Relaxed crystal structures

Ca3Zn2As2H4 (I4/mmm), relaxed in r2SCAN:
{"group": "I4/mmm", "cell": {"a": 3.943, "c": 22.555}, "sites": [["Ca", "2a", 0, 0, 0], ["Ca", "4e", 0, 0, 0.3851], ["Zn", "4d", 0, 0.5, 0.25], ["As", "4e", 0, 0, 0.1791], ["H", "8g", 0, 0.5, 0.0586]]}

Ca3Zn2As2H4 (R-3m), relaxed in r2SCAN:
{"group": "R-3m", "cell": {"a": 4.048, "c": 39.527}, "sites": [["Ca", "3a", 0, 0, 0], ["Ca", "6c", 0, 0, 0.4106], ["Zn", "6c", 0, 0, 0.1437], ["As", "6c", 0, 0, 0.2097], ["H", "6c", 0, 0, 0.0582], ["H", "6c", 0, 0, 0.3519]]}

CaZnAsH (R-3m), relaxed in r2SCAN:
{"group": "R-3m", "cell": {"a": 4.116, "c": 29.079}, "sites": [["Ca", "3a", 0, 0, 0], ["Ca", "3b", 0, 0, 0.5], ["As", "6c", 0, 0, 0.3971], ["Zn", "6c", 0, 0, 0.245], ["H", "6c", 0, 0, 0.1862]]}

NaCa2BiH2 (Cmcm), relaxed in r2SCAN:
{"group": "Cmcm", "cell": {"a": 8.913, "b": 11.25, "c": 5.306}, "sites": [["Na", "4c", 0, 0.0933, 0.25], ["Ca", "8g", 0.2897, 0.8877, 0.25], ["Bi", "4c", 0, 0.6861, 0.25], ["H", "8e", 0.1641, 0, 0]]}

CaZn2SiH2 (P-3m1), relaxed in r2SCAN:
{"group": "P-3m1", "cell": {"a": 4.096, "c": 6.137}, "sites": [["Si", "1a", 0, 0, 0], ["Ca", "1b", 0, 0, 0.5], ["Zn", "2d", "1/3", "2/3", 0.1264], ["H", "2d", "1/3", "2/3", 0.4065]]}

Ca3AsH3 (Pm-3m), relaxed in r2SCAN:
{"group": "Pm-3m", "cell": {"a": 5.505}, "sites": [["As", "1a", 0, 0, 0], ["Ca", "3d", 0.5, 0, 0], ["H", "3c", 0, 0.5, 0.5]]}

Cs2CaPbH6 (P4/mmm), relaxed in r2SCAN:
{"group": "P4/mmm", "cell": {"a": 4.632, "c": 9.331}, "sites": [["Pb", "1a", 0, 0, 0], ["Ca", "1b", 0, 0, 0.5], ["Cs", "2h", 0.5, 0.5, 0.2475], ["H", "2f", 0, 0.5, 0], ["H", "2e", 0, 0.5, 0.5], ["H", "2g", 0, 0, 0.2521]]}

Cs2CaSnH6 (P4mm), relaxed in r2SCAN:
{"group": "P4mm", "cell": {"a": 4.304, "c": 11.449}, "sites": [["Sn", "1a", 0, 0, 0], ["Ca", "1a", 0, 0, 0.4823], ["Cs", "1b", 0.5, 0.5, 0.2319], ["Cs", "1b", 0.5, 0.5, 0.7856], ["H", "2c", 0.5, 0, 0.0182], ["H", "2c", 0.5, 0, 0.4266], ["H", "1a", 0, 0, 0.1591], ["H", "1a", 0, 0, 0.6745]]}

Cs2CaSnH6 (Amm2), relaxed in r2SCAN:
{"group": "Amm2", "cell": {"a": 8.876, "b": 6.718, "c": 6.723}, "sites": [["Cs", "4c", 0.2621, 0, 0], ["Ca", "2a", 0, 0, 0.4917], ["Sn", "2b", 0.5, 0, 0.5258], ["H", "4c", 0.2578, 0, 0.4804], ["H", "4d", 0, 0.2477, 0.7433], ["H", "4e", 0.5, 0.1904, 0.3381]]}
